Relaxed surfaces of Sc2TiO5 (P21/m)

Miller indices refer to the conventional cell with roughly a = 5.4 Å, b = 10.3 Å, c = 7.6 Å, beta = 110.6°. A slab's termination, or an adsorbate's site, needn't be the most stable one. Unless it was free, the lattice is the bulk crystal's, which may come from another functional.

A (001) slab (40 O, 16 Sc and 8 Ti atoms), relaxed in r2SCAN:
64
Lattice="5.4069 0 0 0 10.3122 0 0 0 27.6753" pbc="T T F"
O 0.664 0.754 7.488
O 0.664 4.403 7.488
O 1.445 7.734 7.743
Sc 1.617 2.578 7.907
Sc 2.121 5.828 8.064
Sc 2.121 9.641 8.064
O 3.17 1.222 8.216
O 3.17 3.934 8.216
O 4.042 6.27 8.559
O 4.042 9.198 8.559
Ti 4.754 0.616 8.867
Ti 4.754 4.54 8.867
Sc 5.34 7.734 9.159
O 0.229 2.578 9.304
O 0.993 5.865 9.693
O 0.993 9.603 9.693
O 4.512 0.712 10.814
O 4.512 4.444 10.814
O 5.284 7.734 11.228
Sc 0.152 2.578 11.334
Ti 0.762 5.766 11.595
Ti 0.762 9.702 11.595
O 1.471 1.123 11.895
O 1.471 4.033 11.895
O 2.358 6.368 12.223
O 2.358 9.1 12.223
Sc 3.32 0.652 12.513
Sc 3.32 4.504 12.513
Sc 3.847 7.734 12.703
O 4.179 2.578 12.877
O 4.921 5.873 13.058
O 4.921 9.595 13.058
O 3.213 0.717 14.617
O 3.213 4.439 14.617
O 3.956 7.734 14.798
Sc 4.287 2.578 14.973
Sc 4.814 5.808 15.162
Sc 4.814 9.66 15.162
O 0.37 1.212 15.453
O 0.37 3.944 15.453
O 1.256 6.279 15.78
O 1.256 9.189 15.78
Ti 1.965 0.61 16.08
Ti 1.965 4.546 16.08
Sc 2.575 7.734 16.342
O 2.851 2.578 16.448
O 3.622 5.868 16.861
O 3.622 9.6 16.861
O 1.735 0.709 17.982
O 1.735 4.447 17.982
O 2.499 7.734 18.372
Sc 2.794 2.578 18.516
Ti 3.38 5.772 18.808
Ti 3.38 9.697 18.808
O 4.093 1.114 19.116
O 4.093 4.042 19.116
O 4.965 6.378 19.459
O 4.965 9.091 19.459
Sc 0.607 0.672 19.611
Sc 0.607 4.484 19.611
Sc 1.111 7.734 19.768
O 1.283 2.578 19.932
O 2.064 5.91 20.187
O 2.064 9.559 20.187

A (10-4) slab (120 O, 48 Sc and 24 Ti atoms), relaxed in r2SCAN:
192
Lattice="10.3122 0 0 0 20.2628 0 0 0 26.4788" pbc="T T F"
O 1.204 2.239 7.349
O 3.952 2.239 7.349
O 6.262 3.145 7.251
O 9.206 3.145 7.251
O 2.578 4.717 7.448
O 7.734 0.432 7.506
Sc 7.734 4.533 7.52
Sc 2.578 0.692 7.624
Sc 5.828 1.189 7.55
Sc 9.641 1.189 7.55
Ti 0.676 3.984 7.61
Ti 4.48 3.984 7.61
O 5.779 5.579 7.555
O 9.69 5.579 7.555
O 0.763 19.891 7.564
O 4.393 19.891 7.564
Ti 5.771 6.254 9.335
Ti 9.697 6.254 9.335
O 6.395 7.921 9.336
O 9.074 7.921 9.336
O 5.925 10.502 9.345
O 9.544 10.502 9.345
O 1.229 17.441 9.279
O 3.927 17.441 9.279
O 6.263 18.388 9.289
O 9.205 18.388 9.289
Ti 0.626 19.149 9.322
Ti 4.53 19.149 9.322
O 0.77 4.297 9.368
O 4.387 4.297 9.368
O 7.734 5.216 9.366
Sc 2.578 5.614 9.376
O 1.117 7.009 9.374
O 4.039 7.009 9.374
O 7.734 15.672 9.441
Sc 7.734 19.806 9.373
O 2.578 20.15 9.421
O 5.869 0.755 9.493
O 9.599 0.755 9.493
Sc 0.661 9.043 9.499
Sc 4.495 9.043 9.499
Sc 7.734 9.551 9.495
O 2.578 9.788 9.465
O 0.752 14.84 9.504
O 4.404 14.84 9.504
Sc 2.578 15.855 9.541
Sc 5.825 16.4 9.492
Sc 9.643 16.4 9.492
O 5.865 5.619 11.204
O 9.603 5.619 11.204
Sc 5.81 11.353 11.228
Sc 9.658 11.353 11.228
O 1.209 12.354 11.215
O 3.948 12.354 11.215
O 6.278 13.326 11.21
O 9.191 13.326 11.21
O 0.713 19.64 11.228
O 4.443 19.64 11.228
O 7.734 0.239 11.323
Sc 2.578 0.533 11.344
Ti 5.764 1.202 11.338
Ti 9.704 1.202 11.338
Sc 7.734 4.49 11.303
O 2.578 4.914 11.344
O 7.734 10.405 11.326
Sc 2.578 10.791 11.294
Ti 0.612 14.078 11.264
Ti 4.544 14.078 11.264
Sc 7.734 14.755 11.307
O 2.578 15.036 11.335
O 1.125 1.974 11.424
O 4.031 1.974 11.424
O 6.365 2.923 11.402
O 9.104 2.923 11.402
Sc 0.657 3.924 11.407
Sc 4.5 3.924 11.407
O 0.71 9.646 11.403
O 4.447 9.646 11.403
O 5.873 15.94 11.416
O 9.595 15.94 11.416
O 5.879 0.544 13.15
O 9.589 0.544 13.15
O 7.734 5.369 13.195
Sc 5.811 6.311 13.221
Sc 9.657 6.311 13.221
O 1.203 7.314 13.182
O 3.953 7.314 13.182
O 6.288 8.253 13.179
O 9.18 8.253 13.179
Ti 0.599 9.039 13.226
Ti 4.557 9.039 13.226
Sc 7.734 9.707 13.247
O 2.578 9.987 13.219
O 0.696 14.588 13.155
O 4.46 14.588 13.155
Sc 2.578 15.726 13.232
Sc 7.734 19.657 13.208
O 0.723 4.626 13.329
O 4.433 4.626 13.329
Sc 2.578 5.776 13.271
O 5.852 10.845 13.324
O 9.616 10.845 13.324
O 7.734 15.446 13.26
Ti 5.755 16.394 13.253
Ti 9.713 16.394 13.253
O 1.132 17.18 13.299
O 4.024 17.18 13.299
O 6.359 18.119 13.297
O 9.11 18.119 13.297
Sc 0.655 19.122 13.258
Sc 4.501 19.122 13.258
O 2.578 20.064 13.284
O 7.734 0.256 15.135
Sc 5.813 1.246 15.071
Sc 9.656 1.246 15.071
O 1.208 2.247 15.077
O 3.948 2.247 15.077
O 6.281 3.196 15.055
O 9.187 3.196 15.055
Ti 0.608 3.969 15.14
Ti 4.548 3.969 15.14
Sc 7.734 4.637 15.135
O 0.717 9.493 15.062
O 4.439 9.493 15.062
O 7.734 10.397 15.144
O 5.866 15.787 15.075
O 9.603 15.787 15.075
Sc 2.578 0.68 15.176
O 2.578 4.931 15.156
Sc 2.578 10.678 15.172
Ti 5.768 11.355 15.215
Ti 9.7 11.355 15.215
Sc 7.734 14.642 15.185
O 2.578 15.028 15.152
O 5.869 5.793 15.251
O 9.599 5.793 15.251
O 1.121 12.107 15.268
O 4.035 12.107 15.268
O 6.365 13.079 15.263
O 9.104 13.079 15.263
Sc 0.654 14.08 15.25
Sc 4.502 14.08 15.25
O 0.709 19.814 15.275
O 4.447 19.814 15.275
Sc 7.734 9.578 16.938
O 0.713 4.415 16.986
O 4.443 4.415 16.986
Sc 0.669 9.033 16.987
Sc 4.487 9.033 16.987
O 2.578 9.76 17.038
O 5.908 10.593 16.975
O 9.561 10.593 16.975
O 7.734 15.645 17.014
Sc 2.578 15.881 16.984
Sc 5.817 16.39 16.98
Sc 9.651 16.39 16.98
O 5.926 0.873 17.111
O 9.543 0.873 17.111
O 7.734 5.283 17.057
Sc 2.578 5.627 17.106
O 0.769 14.931 17.134
O 4.387 14.931 17.134
O 1.239 17.512 17.142
O 3.918 17.512 17.142
O 6.274 18.424 17.105
O 9.195 18.424 17.105
Ti 0.615 19.179 17.144
Ti 4.541 19.179 17.144
Sc 7.734 19.819 17.102
O 2.578 20.217 17.112
Ti 5.782 6.284 17.157
Ti 9.686 6.284 17.157
O 1.107 7.045 17.19
O 4.049 7.045 17.19
O 6.385 7.992 17.2
O 9.084 7.992 17.2
Ti 5.832 1.186 18.869
Ti 9.636 1.186 18.869
Sc 0.672 3.981 18.928
Sc 4.484 3.981 18.928
Sc 7.734 4.479 18.854
O 5.919 5.542 18.915
O 9.549 5.542 18.915
O 0.623 19.854 18.924
O 4.533 19.854 18.924
O 7.734 0.453 19.031
Sc 2.578 0.637 18.959
O 2.578 4.738 18.973
O 6.36 2.931 19.13
O 9.108 2.931 19.13
O 1.106 2.025 19.228
O 4.05 2.025 19.228

A (10-2) slab (60 O, 24 Sc and 12 Ti atoms), relaxed in r2SCAN:
96
Lattice="10.3122 0 0 0 10.8493 0 0 0 24.3666" pbc="T T F"
O 5.924 1.272 7.523
O 9.545 1.272 7.523
O 5.761 6.894 7.597
O 9.707 6.894 7.597
O 2.578 6.025 7.847
O 2.578 0.669 7.904
Sc 7.734 5.917 7.926
Sc 7.734 0.429 8.016
O 6.273 4.536 8.217
O 9.195 4.536 8.217
Sc 0.667 10.822 8.216
Sc 4.489 10.822 8.216
Ti 0.674 5.402 8.26
Ti 4.482 5.402 8.26
O 6.389 9.711 8.429
O 9.08 9.711 8.429
O 1.197 3.681 8.657
O 3.959 3.681 8.657
O 1.126 8.881 8.802
O 4.03 8.881 8.802
Sc 5.815 2.725 8.964
Sc 9.654 2.725 8.964
Ti 5.76 8.146 9.006
Ti 9.708 8.146 9.006
Sc 2.578 2.243 9.262
Sc 2.578 7.565 9.303
O 7.734 1.874 9.433
O 7.734 7.213 9.408
O 0.71 1.217 9.781
O 4.446 1.217 9.781
O 0.764 6.361 9.769
O 4.392 6.361 9.769
O 5.866 8.235 10.987
O 9.602 8.235 10.987
O 5.864 3.044 11.11
O 9.604 3.044 11.11
O 2.578 2.175 11.348
O 2.578 7.642 11.402
Sc 7.734 1.949 11.492
Sc 7.734 7.205 11.478
Ti 0.61 1.326 11.726
Ti 4.546 1.326 11.726
Sc 0.661 6.743 11.82
Sc 4.495 6.743 11.82
O 6.285 0.569 11.904
O 9.184 0.569 11.904
O 6.361 5.794 12.105
O 9.108 5.794 12.105
O 1.205 10.538 12.262
O 3.951 10.538 12.262
O 1.128 4.913 12.463
O 4.028 4.913 12.463
Sc 5.817 9.588 12.547
Sc 9.651 9.588 12.547
Ti 5.766 4.156 12.641
Ti 9.702 4.156 12.641
Sc 2.578 3.533 12.875
Sc 2.578 9.127 12.889
O 7.734 3.307 13.018
O 7.734 8.69 12.965
O 0.708 2.438 13.257
O 4.448 2.438 13.257
O 0.71 8.096 13.38
O 4.446 8.096 13.38
O 5.866 4.265 14.586
O 9.603 4.265 14.586
O 5.92 9.97 14.598
O 9.548 9.97 14.598
O 2.578 3.608 14.934
O 2.578 9.119 14.959
Sc 7.734 3.24 15.105
Sc 7.734 8.767 15.064
Sc 0.659 2.757 15.403
Sc 4.497 2.757 15.403
Ti 0.604 8.186 15.361
Ti 4.552 8.186 15.361
O 6.282 7.451 15.565
O 9.186 7.451 15.565
O 6.353 1.801 15.709
O 9.115 1.801 15.709
O 1.233 6.621 15.937
O 3.924 6.621 15.937
Ti 5.831 0.08 16.106
Ti 9.638 0.08 16.106
O 1.117 0.947 16.149
O 4.039 0.947 16.149
Sc 5.823 5.51 16.15
Sc 9.645 5.51 16.15
Sc 2.578 5.053 16.351
Sc 2.578 10.415 16.44
O 7.734 4.813 16.463
O 7.734 10.307 16.519
O 0.768 4.211 16.844
O 4.389 4.211 16.844
O 0.605 9.438 16.77
O 4.551 9.438 16.77

A (120) slab (60 O, 24 Sc and 12 Ti atoms), relaxed in r2SCAN:
96
Lattice="7.6624 0 0 3.781 14.4563 0 0 0 25.9991" pbc="T T F"
O 4.876 12.98 7.331
O 8.416 12.993 7.318
Sc 10.467 12.832 7.842
Ti 6.648 12.797 7.9
O 4.755 5.027 8.172
O 8.559 4.67 8.314
O 2.927 7.273 8.476
O 6.558 7.277 8.466
O 6.673 11.174 8.742
Ti 4.745 6.624 8.871
Sc 8.573 6.6 8.878
O 10.454 11.197 8.895
Sc 2.841 9.191 9.204
Sc 6.641 9.198 9.171
O 4.79 1.824 9.362
O 0.907 1.855 9.409
O 6.65 13.71 9.523
O 8.569 8.705 9.638
O 4.744 8.814 9.695
O 10.465 13.622 9.716
Sc 2.859 1.333 9.808
Ti 8.586 3.826 9.839
Sc 4.766 3.879 9.814
Sc 6.666 1.31 9.94
O 2.786 3.461 10.279
O 6.735 3.433 10.353
O 4.755 5.911 10.545
O 8.588 5.705 10.615
Ti 10.487 12.052 10.739
Sc 6.659 12.061 10.755
O 6.593 9.891 11.148
O 4.652 11.743 11.15
O 2.888 9.847 11.178
O 8.653 11.665 11.231
Ti 4.742 9.52 11.617
Sc 8.57 9.493 11.615
O 2.9 1.337 11.788
O 6.617 1.172 11.92
O 4.666 3.711 12.104
O 1.032 3.605 12.245
Ti 2.855 3.136 12.399
O 4.759 7.884 12.414
Sc 6.665 3.228 12.468
Sc 8.623 5.722 12.634
Sc 4.731 5.789 12.588
O 8.576 7.771 12.641
O 10.472 12.75 12.699
O 6.672 12.761 12.773
O 6.662 5.246 13.226
O 2.862 5.256 13.3
O 4.758 10.236 13.358
Sc 8.603 12.217 13.411
Sc 4.711 12.285 13.365
Sc 2.888 0.322 13.531
Ti 6.698 0.414 13.6
O 8.575 10.122 13.585
O 4.639 14.402 13.754
O 8.668 14.295 13.895
O 2.936 2.378 14.079
O 6.653 2.213 14.211
Sc 4.764 8.513 14.385
Ti 8.592 8.487 14.382
O 4.681 6.341 14.768
O 8.682 6.264 14.849
O 2.783 8.16 14.821
O 6.741 8.115 14.851
Sc 6.674 5.946 15.244
Ti 2.847 5.954 15.26
O 4.746 12.301 15.385
O 8.579 12.096 15.454
O 2.818 0.117 15.646
O 6.767 0.089 15.721
Sc 2.887 2.241 16.059
Sc 6.694 2.217 16.191
Sc 8.568 14.128 16.185
Ti 4.748 14.18 16.16
O 2.869 4.385 16.283
O 8.59 9.193 16.304
O 4.765 9.302 16.361
O 6.684 4.296 16.476
O 0.983 1.695 16.59
O 4.763 1.726 16.637
Sc 2.831 8.816 16.795
Sc 6.693 8.809 16.828
O 2.88 6.809 17.104
Sc 4.761 11.406 17.121
Ti 8.589 11.382 17.128
O 6.661 6.833 17.257
O 6.776 10.729 17.533
O 10.407 10.733 17.523
O 4.775 13.337 17.685
O 8.579 12.979 17.827
Ti 6.685 5.209 18.099
Sc 2.867 5.175 18.157
O 4.918 5.013 18.682
O 8.458 5.027 18.668
